Relaxed structures from a DFT study of an O vacancy near the interface of amorphous Al2O3 on amorphous InGaZn4O7

They can include metastable forms and reference structures, such as a clean host or a free molecule. Learned potentials proposed many of the starting structures, and made any amorphous part.

A reaction's end (Al52Ga11HIn11O154Zn44, charge +1), relaxed in r2SCAN:
273
Lattice="11 0 0 0 11 0 0 0 25.5228" pbc="T T T"
O 2.195 0.312 0.041
Zn 3.571 4.408 0.044
Al 3.629 1.353 0.072
Zn 0.559 1.315 0.198
O 5.553 3.935 0.17
O 8.546 7.7 0.201
Al 10.676 4.571 0.344
Zn 2.242 6.948 0.387
Zn 10.518 7.9 0.409
Zn 5.105 8.654 0.382
Ga 6.672 0.499 0.507
In 7.494 5.764 0.593
O 7.016 9.725 0.61
O 3.228 8.827 0.796
Zn 8.653 2.341 1.427
O 6.04 7.175 1.424
O 2.978 5.577 1.48
O 3.979 1.901 1.73
O 10.438 1.567 1.838
O 6.882 1.38 2.139
O 7.784 4.03 2.076
O 10.829 4.469 2.142
O 0.883 7.616 2.074
In 7.768 8.415 2.135
In 5.739 3.201 2.253
Zn 4.45 6.563 2.345
Zn 1.299 5.72 2.597
Zn 2.356 8.92 2.607
O 8.829 6.694 2.775
Zn 10.742 10.922 2.827
O 9.508 9.443 2.944
Ga 3.062 0.96 3.07
O 1.692 10.691 3.066
Zn 0.353 2.781 3.165
O 4.971 4.941 3.28
Zn 10.448 7.716 3.504
O 3.773 7.897 3.619
Zn 6.349 0.427 3.735
In 9.035 4.816 3.68
O 6.929 9.471 3.7
O 2.174 2.448 3.812
O 4.442 10.983 3.801
In 3.493 3.924 4.446
O 5.303 2.639 4.485
O 1.899 5.405 4.466
Zn 5.235 8.881 4.492
Ga 8.675 10.012 4.627
O 10.238 3.306 4.721
O 10.298 0.146 4.829
Zn 5.859 5.708 4.82
O 0.866 8.371 4.795
Zn 2.497 7.304 5.001
O 9.978 6.162 5.25
O 7.607 0.429 5.304
O 7.559 4.861 5.252
Zn 1.043 10.322 5.279
Zn 4.38 0.601 5.65
O 6.441 7.313 5.634
O 8.981 8.622 5.8
Zn 9.593 1.609 5.915
In 0.467 4.666 5.96
Ga 8.228 6.827 5.96
O 2.524 0.32 6.113
In 6.657 3.049 6.098
O 4.304 5.061 6.109
H 3.868 5.942 6.244
O 4.976 9.693 6.24
In 10.805 7.929 6.613
O 3.292 7.566 6.75
Zn 6.65 10.728 6.896
O 5.491 1.403 7.038
Zn 1.62 1.575 7.152
O 8.318 2.373 7.173
Zn 5.505 8.092 7.298
O 0.919 9.524 7.343
Zn 3.046 9.57 7.281
O 10.797 1.464 7.605
O 0.581 6.236 7.562
O 8.71 6.893 7.798
O 6.267 3.989 7.994
Zn 4.679 4.941 8.184
Ga 1.809 3.895 8.343
Zn 2.37 6.829 8.259
O 6.765 9.504 8.379
Zn 4.285 1.204 8.565
Zn 9.773 2.844 8.595
O 5.557 6.66 8.588
Zn 0.116 10.768 8.591
O 2.621 2.218 8.771
Zn 7.036 2.376 8.792
Zn 7.298 5.645 8.812
O 3.891 10.318 8.899
Zn 10.198 5.738 8.987
O 3.022 5.083 9.097
O 8.739 4.467 9.326
In 8.389 8.508 9.257
O 0.352 3.952 9.458
O 9.574 10.164 9.652
O 5.723 1.41 9.916
O 2.377 7.753 9.878
Zn 5.71 10.214 10.039
O 8.577 2.054 10.069
O 1.21 0.016 10.204
O 10.4 7.189 10.266
Zn 5.523 7.273 10.429
O 7.512 7.069 10.462
In 2.869 9.641 10.675
Ga 8.597 0.379 10.794
In 2.153 1.76 10.917
Ga 8.411 3.698 11.106
Ga 1.057 7.303 11.052
Zn 3.42 5.12 11.227
O 4.778 8.861 11.246
O 7.247 10.279 11.243
O 6.58 3.924 11.299
Ga 5.405 2.478 11.379
O 3.703 3.2 11.44
Zn 0.408 4.411 11.399
Zn 10.84 10.062 11.414
O 3.486 0.36 11.782
O 9.597 4.952 11.829
Zn 8.958 6.959 11.783
O 1.677 5.801 12.034
O 4.903 6.136 11.954
O 1.198 8.857 12.031
O 9.786 0.455 12.174
O 0.74 2.67 12.161
O 9.392 8.673 12.65
Zn 6.449 5.309 12.759
O 8.436 2.651 12.858
Zn 4.721 7.851 12.985
Zn 7.725 9.59 13.002
O 5.64 1.623 13.097
Ga 10.179 2.019 13.135
Al 4.116 0.542 13.393
O 7.985 6.236 13.602
Zn 0.001 8.606 13.682
Zn 9.653 5.289 13.792
O 2.991 7.544 13.862
Al 1.984 6.084 14.014
Ga 7.105 2.425 14.101
Zn 1.58 2.679 14.131
Zn 4.309 3.277 14.075
O 6.336 8.333 14.089
O 2.713 4.438 14.201
O 0.194 6.683 14.202
O 3.208 1.674 14.286
O 6.175 4.076 14.318
O 4.218 9.991 14.311
O 0.198 1.25 14.407
O 10.496 3.721 14.375
O 7.2 10.654 14.578
O 1.228 9.63 14.83
Al 2.849 8.928 14.932
Al 7.564 7.322 14.965
Al 5.78 9.771 15.237
Al 0.355 0.002 15.55
O 7.791 1.897 15.749
O 9.05 7.817 15.837
O 9.701 10.419 15.946
Al 8.119 0.186 15.96
Al 5.882 4.785 16.049
O 4.33 5.707 15.993
O 1.79 6.013 15.957
Al 0.152 6.724 16.033
O 4.583 3.261 16.149
Al 10.74 3.767 16.096
Al 2.936 4.459 16.126
O 1.48 3.259 16.238
O 6.808 6.38 16.222
O 5.318 0.167 16.537
O 10.087 5.412 16.566
O 3.181 8.42 16.58
O 6.372 8.909 16.683
O 7.382 4.156 16.976
Al 9.722 8.968 16.969
O 0.894 0.534 17.058
Al 4.825 1.791 17.09
O 0.323 8.194 17.066
O 9.838 2.859 17.239
Al 3.512 6.505 17.403
Al 1.603 2.001 17.514
Al 7.947 2.529 17.52
Al 8.537 5.37 17.529
O 7.728 0.032 17.715
Al 6.42 7.463 17.785
Al 1.916 8.657 17.82
O 3.273 1.541 17.926
O 3.047 4.743 17.913
Al 6.073 10.251 17.959
O 6.151 2.332 18.198
O 5.024 6.557 18.427
O 7.78 6.606 18.56
O 2.421 7.207 18.626
O 9.469 9.439 18.67
O 2.207 10.039 18.837
O 1.083 2.943 18.915
O 8.771 1.91 19.104
Al 10.188 3.075 19.1
O 9.172 4.583 19.087
O 5.977 8.828 19.067
Al 8.931 0.147 19.239
Al 3.314 0.35 19.238
O 5.074 0.128 19.31
Al 2.494 4.184 19.461
Al 5.732 3.101 19.712
O 3.928 3.112 20.09
O 6.45 4.694 20.056
O 1.137 5.291 20.079
Al 8.184 5.629 20.144
Al 5.191 5.938 20.074
Al 9.996 8.515 20.067
O 0.723 8.408 20.156
O 10.675 0.25 20.271
Al 2.022 6.964 20.335
Al 1.184 10.141 20.422
O 9.326 7.005 20.469
O 3.57 5.589 20.639
Al 5.036 8.656 20.564
O 7.752 10.81 20.569
Al 6.093 0.345 20.826
O 2.45 0.428 20.792
O 10.529 3.025 20.949
O 3.307 8.35 20.986
O 5.886 2.061 21.139
O 5.855 7.17 21.183
Al 0.575 4.351 21.428
Al 10.745 1.424 21.676
O 9.524 9.191 21.663
O 5.308 9.995 21.666
Al 4.232 2.627 21.832
O 8.382 5.54 22.022
O 2.193 3.75 22.06
O 1.833 6.643 22.15
Al 9.033 7.29 22.196
Al 8.395 10.479 22.244
O 0.965 10.057 22.366
O 9.243 1.116 22.545
Al 3.287 5.34 22.505
Al 2.356 0.312 22.583
O 3.96 1.15 22.787
O 4.704 4.074 22.805
Al 2.971 8.074 22.758
O 6.846 0.319 23.044
O 1.071 1.605 22.955
O 10.798 4.804 22.975
O 7.638 7.928 23.018
Al 5.971 7.228 23.066
O 4.211 6.834 23.163
Al 8.968 4.564 23.326
O 10.436 7.489 23.296
O 7.556 3.368 23.39
Al 10.618 9.312 23.373
Al 5.08 10.582 23.392
O 3.265 9.849 23.509
Al 7.913 1.655 23.569
Al 0.824 6.353 23.666
Al 1.655 3.255 23.787
O 8.964 9.933 23.922
Al 6.037 4.205 23.961
O 2.289 5.09 24.102
O 5.769 8.871 24.106
O 6.524 5.87 24.168
O 1.946 7.859 24.249
Al 7.702 8.87 24.57
O 3.035 2.74 24.785
Al 2.134 9.566 25.026
O 5.06 0.419 25.114
O 0.402 3.152 25.12
O 9.067 4.718 25.119
O 0.306 9.546 25.092
O 8.034 1.499 25.304
O 0.342 6.136 25.438

A reaction's end (Al52Ga11HIn11O154Zn44, charge +1), relaxed in r2SCAN:
273
Lattice="11 0 0 0 11 0 0 0 25.5228" pbc="T T T"
O 2.226 0.313 0.031
Al 3.663 1.356 0.001
Zn 3.586 4.402 0.043
Zn 0.577 1.302 0.173
O 5.548 3.896 0.155
O 8.583 7.733 0.195
Al 10.7 4.571 0.348
Zn 2.258 6.937 0.391
Zn 10.54 7.902 0.432
Zn 5.101 8.644 0.371
Ga 6.689 0.489 0.507
In 7.582 5.809 0.64
O 7.032 9.719 0.593
O 3.225 8.819 0.827
Zn 8.677 2.301 1.413
O 6.047 7.195 1.412
O 3 5.571 1.483
O 4.018 1.873 1.668
O 10.458 1.526 1.82
O 6.923 1.345 2.129
O 7.835 3.993 2.059
O 10.864 4.461 2.141
O 0.869 7.576 2.104
In 7.752 8.438 2.14
In 5.806 3.198 2.211
Zn 4.482 6.553 2.344
Zn 1.339 5.691 2.618
O 8.752 6.628 2.664
Zn 2.332 8.855 2.669
Zn 10.714 10.874 2.807
Ga 3.083 0.886 2.908
O 9.525 9.361 2.98
O 1.678 10.667 3.037
Zn 0.319 2.77 3.139
O 5.025 4.933 3.259
Zn 10.452 7.639 3.534
O 3.799 7.87 3.644
O 2.2 2.398 3.74
In 8.992 4.813 3.688
O 6.92 9.543 3.688
Zn 6.307 0.599 3.834
O 4.389 10.982 3.838
O 5.485 2.534 4.326
In 3.579 3.863 4.399
O 1.972 5.354 4.48
Zn 5.22 8.96 4.479
Ga 8.63 9.983 4.632
O 10.212 3.305 4.704
O 10.236 0.16 4.802
O 0.976 8.366 4.801
Zn 5.762 5.803 4.87
H 2.104 1.501 4.977
O 10.045 6.211 5.139
Zn 2.619 7.211 5.08
O 7.567 5.031 5.295
Zn 0.963 10.326 5.276
O 7.601 0.381 5.386
O 6.398 7.425 5.629
Zn 4.209 0.555 5.689
O 2.21 0.897 5.789
O 9.008 8.598 5.806
Zn 9.379 1.574 5.903
In 0.467 4.676 5.903
O 4.582 4.646 6.033
Ga 8.187 6.83 5.965
In 6.412 3.247 6.164
O 4.8 9.745 6.261
In 10.862 7.945 6.571
O 3.3 7.554 6.839
Zn 6.535 10.814 6.922
O 5.313 1.46 7.003
Zn 1.333 2.066 7.064
O 8.14 2.461 7.123
Zn 5.462 8.126 7.277
O 0.996 9.644 7.251
O 0.563 6.215 7.518
Zn 3.02 9.402 7.472
O 10.629 1.469 7.606
O 8.681 6.879 7.796
Zn 4.612 5.115 7.935
O 6.179 4.032 8.174
Zn 2.343 6.759 8.276
O 6.688 9.545 8.358
Zn 9.635 2.876 8.546
Ga 1.839 3.927 8.524
Zn 4.182 1.248 8.58
O 5.537 6.717 8.579
Zn 0.146 10.834 8.576
O 2.489 2.181 8.804
Zn 6.953 2.383 8.798
Zn 7.238 5.626 8.861
O 3.823 10.353 8.94
Zn 10.155 5.758 8.976
O 3.077 5.104 9.143
In 8.318 8.524 9.209
O 8.721 4.468 9.346
O 0.31 4.03 9.487
O 9.563 10.146 9.588
O 2.295 7.812 9.819
O 5.652 1.389 9.918
O 8.508 2.047 10.054
Zn 5.665 10.236 10.055
O 1.165 10.985 10.231
O 10.39 7.179 10.275
Zn 5.497 7.271 10.429
O 7.492 7.081 10.452
Ga 8.591 0.362 10.742
In 2.832 9.636 10.733
In 2.107 1.725 10.957
Ga 1.048 7.291 11.048
Ga 8.389 3.683 11.118
O 4.75 8.859 11.25
O 7.252 10.246 11.204
O 6.563 3.908 11.34
Zn 3.446 5.099 11.266
Ga 5.377 2.474 11.384
O 3.669 3.177 11.442
Zn 0.375 4.433 11.433
Zn 10.775 9.987 11.393
O 3.452 0.349 11.821
O 9.56 4.953 11.846
Zn 8.943 6.965 11.771
O 1.688 5.802 12.031
O 4.91 6.143 11.97
O 1.184 8.835 12.044
O 9.771 0.447 12.129
O 0.71 2.68 12.163
O 9.397 8.685 12.635
Zn 6.452 5.31 12.779
O 8.433 2.638 12.865
Zn 4.729 7.856 13
Zn 7.726 9.606 12.988
O 5.622 1.621 13.108
Ga 10.166 1.989 13.119
Al 4.099 0.549 13.422
O 7.984 6.252 13.608
Zn 10.998 8.604 13.696
Zn 9.639 5.285 13.806
O 2.996 7.548 13.868
Al 1.987 6.09 14.019
Ga 7.099 2.419 14.107
Zn 1.559 2.695 14.14
Zn 4.308 3.274 14.099
O 6.343 8.349 14.089
O 2.718 4.443 14.201
O 0.195 6.683 14.203
O 3.188 1.683 14.306
O 6.179 4.074 14.331
O 4.221 9.996 14.329
O 0.193 1.237 14.389
O 10.506 3.726 14.383
O 7.209 10.666 14.573
O 1.234 9.629 14.835
Al 2.854 8.927 14.945
Al 7.566 7.335 14.973
Al 5.79 9.783 15.242
Al 0.362 0.005 15.549
O 7.796 1.902 15.754
O 9.061 7.823 15.833
O 9.709 10.422 15.945
Al 8.128 0.192 15.962
O 4.333 5.709 15.997
O 1.79 6.014 15.956
Al 0.155 6.728 16.035
Al 10.746 3.776 16.104
Al 2.937 4.466 16.133
Al 5.889 4.789 16.059
O 1.485 3.264 16.244
O 4.59 3.264 16.16
O 6.806 6.389 16.223
O 5.333 0.173 16.541
O 10.093 5.419 16.574
O 3.19 8.418 16.589
O 6.394 8.916 16.683
O 7.391 4.164 16.982
Al 9.732 8.973 16.97
O 0.901 0.544 17.053
Al 4.837 1.795 17.102
O 0.332 8.196 17.07
O 9.844 2.866 17.244
Al 3.527 6.507 17.413
Al 1.616 2.005 17.52
Al 7.956 2.534 17.525
Al 8.551 5.369 17.542
O 7.742 0.038 17.716
Al 6.431 7.467 17.788
Al 1.924 8.657 17.831
O 3.284 1.542 17.933
O 3.055 4.746 17.918
Al 6.088 10.257 17.966
O 6.165 2.338 18.205
O 5.04 6.553 18.433
O 7.792 6.61 18.563
O 2.436 7.208 18.633
O 9.481 9.441 18.67
O 2.22 10.046 18.838
O 1.095 2.947 18.918
O 8.783 1.912 19.108
Al 10.199 3.078 19.105
O 9.183 4.585 19.096
O 5.983 8.828 19.065
Al 8.946 0.15 19.239
Al 3.332 0.352 19.246
O 5.093 0.137 19.315
Al 2.51 4.188 19.47
Al 5.746 3.102 19.722
O 3.943 3.113 20.097
O 6.467 4.694 20.062
O 1.149 5.298 20.08
Al 5.206 5.936 20.081
Al 10.012 8.514 20.064
Al 8.196 5.632 20.153
O 0.739 8.412 20.15
O 10.691 0.254 20.268
Al 2.038 6.967 20.341
Al 1.198 10.145 20.425
O 9.345 7.004 20.469
O 3.584 5.589 20.642
Al 5.049 8.651 20.566
O 7.767 10.805 20.562
Al 6.113 0.346 20.842
O 2.467 0.427 20.798
O 10.543 3.03 20.95
O 3.321 8.347 20.989
O 5.9 2.064 21.149
O 5.873 7.168 21.188
Al 0.587 4.358 21.428
Al 10.758 1.429 21.673
O 9.541 9.19 21.658
O 5.313 9.994 21.661
Al 4.247 2.632 21.845
O 8.398 5.547 22.028
O 2.205 3.755 22.058
O 1.849 6.647 22.154
Al 9.052 7.297 22.196
Al 8.417 10.48 22.236
O 0.978 10.058 22.368
O 9.253 1.121 22.532
Al 3.304 5.34 22.511
Al 2.367 0.311 22.588
O 3.969 1.153 22.8
O 4.726 4.083 22.811
Al 2.989 8.073 22.763
O 6.86 0.317 23.016
O 1.079 1.606 22.955
O 10.816 4.804 22.978
O 7.655 7.933 23.017
Al 5.993 7.222 23.079
O 4.23 6.832 23.167
Al 8.982 4.572 23.334
O 10.456 7.493 23.295
O 7.574 3.376 23.39
Al 10.637 9.313 23.381
Al 5.099 10.564 23.388
O 3.28 9.844 23.512
Al 7.919 1.658 23.553
Al 0.84 6.357 23.67
Al 1.653 3.266 23.78
O 8.986 9.942 23.913
Al 6.062 4.217 23.976
O 2.301 5.096 24.103
O 5.779 8.867 24.1
O 6.552 5.878 24.202
O 1.965 7.859 24.257
Al 7.726 8.877 24.567
O 3.036 2.75 24.763
Al 2.154 9.56 25.041
O 5.09 0.404 25.09
O 0.411 3.147 25.12
O 9.094 4.727 25.121
O 0.326 9.551 25.103
O 8.045 1.487 25.283
O 0.361 6.139 25.441

A reaction's end (Al52Ga11HIn11O154Zn44, charge +1), relaxed in r2SCAN:
273
Lattice="11 0 0 0 11 0 0 0 25.5228" pbc="T T T"
O 2.201 0.304 0.052
Al 3.634 1.348 0.066
Zn 3.585 4.377 0.05
Zn 0.576 1.321 0.191
O 5.533 3.873 0.154
O 8.587 7.762 0.174
Zn 2.304 6.91 0.323
Al 10.692 4.58 0.353
Zn 10.544 7.906 0.435
Zn 5.1 8.653 0.364
Ga 6.675 0.498 0.491
In 7.588 5.835 0.645
O 7.023 9.73 0.576
O 3.218 8.809 0.794
Zn 8.669 2.287 1.41
O 6.03 7.215 1.407
O 3.005 5.578 1.47
O 3.968 1.885 1.725
O 10.463 1.553 1.846
O 7.818 3.965 2.047
O 6.913 1.343 2.113
O 0.866 7.6 2.116
In 7.757 8.457 2.117
In 5.783 3.183 2.213
O 10.861 4.473 2.151
Zn 4.485 6.55 2.351
Zn 1.349 5.717 2.582
O 8.685 6.598 2.566
Zn 2.368 8.874 2.617
Zn 10.723 10.891 2.801
Ga 3.057 0.932 3.048
O 9.542 9.368 2.972
O 1.681 10.657 3.07
Zn 0.356 2.785 3.169
O 4.992 4.913 3.257
Zn 10.48 7.688 3.539
In 8.947 4.821 3.637
O 3.8 7.888 3.632
O 6.951 9.566 3.665
Zn 6.322 0.601 3.827
O 2.177 2.416 3.833
O 4.416 10.975 3.825
O 5.511 2.531 4.334
In 3.564 3.836 4.426
O 1.976 5.399 4.468
Zn 5.266 8.939 4.455
Ga 8.648 10.014 4.613
O 10.251 3.384 4.738
O 10.287 0.165 4.808
Zn 5.749 5.748 4.863
O 0.932 8.355 4.876
O 9.945 6.315 5.035
Zn 2.616 7.277 5.08
Zn 1.044 10.318 5.173
O 7.571 5.002 5.282
O 7.658 0.434 5.361
O 6.361 7.376 5.6
Zn 4.314 0.524 5.691
In 0.366 4.866 5.741
O 8.922 8.647 5.82
Zn 9.45 1.556 5.936
Ga 8.139 6.861 5.928
O 4.569 4.62 6.046
O 2.46 0.241 6.16
In 6.465 3.218 6.158
O 5.04 9.742 6.22
In 10.754 7.971 6.627
O 3.272 7.696 6.835
H 1.616 3.687 6.881
Zn 6.643 10.777 6.913
O 5.41 1.455 7.016
O 8.223 2.47 7.139
Zn 1.548 1.355 7.32
Zn 5.384 8.144 7.272
O 0.57 6.15 7.425
Zn 2.881 9.57 7.381
O 0.796 9.523 7.473
O 10.711 1.483 7.631
O 8.753 6.889 7.745
Zn 4.65 5.095 7.936
O 6.226 4.027 8.161
Zn 2.349 6.793 8.23
O 6.738 9.58 8.428
Ga 1.909 3.839 8.541
O 5.565 6.721 8.544
Zn 4.288 1.192 8.579
Zn 9.692 2.875 8.563
Zn 10.975 10.776 8.678
O 2.575 2.135 8.833
Zn 7.005 2.369 8.788
Zn 7.258 5.611 8.865
Zn 10.195 5.735 8.949
O 3.833 10.326 8.916
O 3.082 5.104 9.089
In 8.337 8.488 9.186
O 8.753 4.475 9.344
O 0.346 3.996 9.431
O 9.475 10.14 9.722
O 2.336 7.734 9.845
O 5.707 1.4 9.929
O 8.552 2.05 10.076
Zn 5.689 10.218 10.085
O 10.399 7.168 10.234
O 1.154 10.996 10.244
O 7.499 7.062 10.437
Zn 5.492 7.259 10.403
In 2.83 9.611 10.682
Ga 8.531 0.393 10.851
In 2.134 1.697 11.001
Ga 1.045 7.277 11.043
Ga 8.403 3.689 11.118
Zn 3.442 5.108 11.246
O 4.745 8.835 11.234
O 6.578 3.923 11.33
Ga 5.396 2.486 11.38
O 3.68 3.181 11.42
Zn 0.387 4.412 11.401
Zn 10.769 10.008 11.445
O 7.156 10.362 11.362
O 3.486 0.312 11.802
O 9.586 4.955 11.837
Zn 8.951 6.955 11.757
O 1.681 5.783 12.025
O 4.912 6.137 11.954
O 1.178 8.826 12.027
O 9.763 0.449 12.197
O 0.714 2.676 12.16
O 9.393 8.664 12.638
Zn 6.451 5.311 12.777
O 8.434 2.653 12.868
Zn 4.727 7.853 12.986
Zn 7.726 9.578 13.032
O 5.623 1.642 13.111
Ga 10.17 2.01 13.149
Al 4.121 0.531 13.406
O 7.987 6.245 13.604
Zn 0.001 8.587 13.694
Zn 9.647 5.287 13.8
O 2.994 7.538 13.861
Al 1.989 6.077 14.017
Ga 7.102 2.428 14.111
Zn 1.571 2.692 14.147
Zn 4.315 3.26 14.096
O 6.335 8.329 14.103
O 2.724 4.434 14.201
O 0.198 6.672 14.203
O 3.189 1.667 14.268
O 6.181 4.081 14.334
O 4.224 9.986 14.327
O 0.208 1.247 14.406
O 10.499 3.721 14.384
O 7.198 10.652 14.598
O 1.232 9.623 14.826
Al 2.853 8.919 14.937
Al 7.567 7.321 14.974
Al 5.782 9.77 15.258
Al 0.366 10.999 15.548
O 7.799 1.899 15.753
O 9.061 7.819 15.828
O 9.71 10.42 15.944
Al 8.128 0.19 15.967
O 4.338 5.704 15.999
O 1.793 6.004 15.955
Al 0.159 6.72 16.037
Al 10.745 3.769 16.106
Al 2.942 4.458 16.133
Al 5.891 4.785 16.06
O 1.485 3.258 16.243
O 4.584 3.252 16.154
O 6.818 6.379 16.233
O 5.32 0.163 16.551
O 10.09 5.413 16.572
O 3.187 8.412 16.582
O 6.387 8.909 16.696
O 7.388 4.155 16.983
Al 9.732 8.968 16.966
O 0.906 0.53 17.055
Al 4.832 1.788 17.105
O 0.332 8.191 17.065
O 9.846 2.856 17.243
Al 3.527 6.502 17.413
Al 1.611 1.998 17.52
Al 7.955 2.528 17.528
Al 8.54 5.371 17.537
O 7.737 0.039 17.719
Al 6.429 7.466 17.799
Al 1.924 8.654 17.827
O 3.279 1.542 17.936
O 3.056 4.741 17.918
Al 6.084 10.255 17.975
O 6.16 2.336 18.203
O 5.037 6.552 18.436
O 7.791 6.61 18.569
O 2.432 7.204 18.629
O 9.475 9.436 18.665
O 2.22 10.038 18.837
O 1.091 2.943 18.916
O 8.779 1.912 19.11
Al 10.196 3.077 19.104
O 9.178 4.582 19.089
O 5.981 8.827 19.075
Al 8.942 0.149 19.24
Al 3.326 0.349 19.246
O 5.087 0.138 19.319
Al 2.505 4.183 19.468
Al 5.743 3.103 19.719
O 3.94 3.114 20.099
O 6.462 4.695 20.06
O 1.146 5.293 20.076
Al 5.201 5.936 20.086
O 0.733 8.409 20.147
Al 10.005 8.506 20.058
Al 8.194 5.626 20.152
O 10.681 0.254 20.262
Al 2.032 6.962 20.338
Al 1.188 10.143 20.42
O 9.349 6.993 20.469
O 3.579 5.589 20.645
Al 5.043 8.652 20.572
O 7.755 10.807 20.557
O 2.45 0.429 20.791
Al 6.104 0.35 20.848
O 10.541 3.033 20.948
O 3.312 8.346 20.986
O 5.903 2.071 21.148
O 5.861 7.167 21.194
Al 0.583 4.361 21.43
O 9.526 9.187 21.646
Al 10.753 1.429 21.669
O 5.301 9.997 21.663
Al 4.252 2.636 21.844
O 8.383 5.549 22.029
O 2.198 3.759 22.066
O 1.839 6.639 22.151
Al 9.038 7.3 22.191
Al 8.41 10.486 22.226
O 0.963 10.063 22.361
O 9.242 1.128 22.519
Al 3.296 5.341 22.515
Al 2.359 0.317 22.582
O 3.965 1.153 22.781
O 4.721 4.086 22.816
Al 2.977 8.078 22.755
O 6.846 0.326 23.014
O 1.071 1.608 22.954
O 10.806 4.811 22.976
O 7.643 7.935 23.014
Al 5.98 7.226 23.085
O 4.216 6.838 23.174
Al 8.973 4.579 23.338
O 10.441 7.496 23.289
O 7.568 3.382 23.396
Al 10.626 9.315 23.375
Al 5.079 10.579 23.388
Al 7.914 1.663 23.547
O 3.263 9.854 23.508
Al 0.82 6.359 23.662
Al 1.65 3.26 23.785
O 8.977 9.953 23.897
Al 6.055 4.218 23.986
O 2.3 5.097 24.113
O 5.766 8.879 24.09
O 6.538 5.883 24.214
O 1.942 7.869 24.236
Al 7.718 8.892 24.553
O 3.02 2.726 24.778
Al 2.134 9.565 25.03
O 5.061 0.416 25.101
O 0.401 3.155 25.122
O 9.09 4.742 25.122
O 0.309 9.552 25.095
O 8.048 1.481 25.275
O 0.364 6.145 25.444
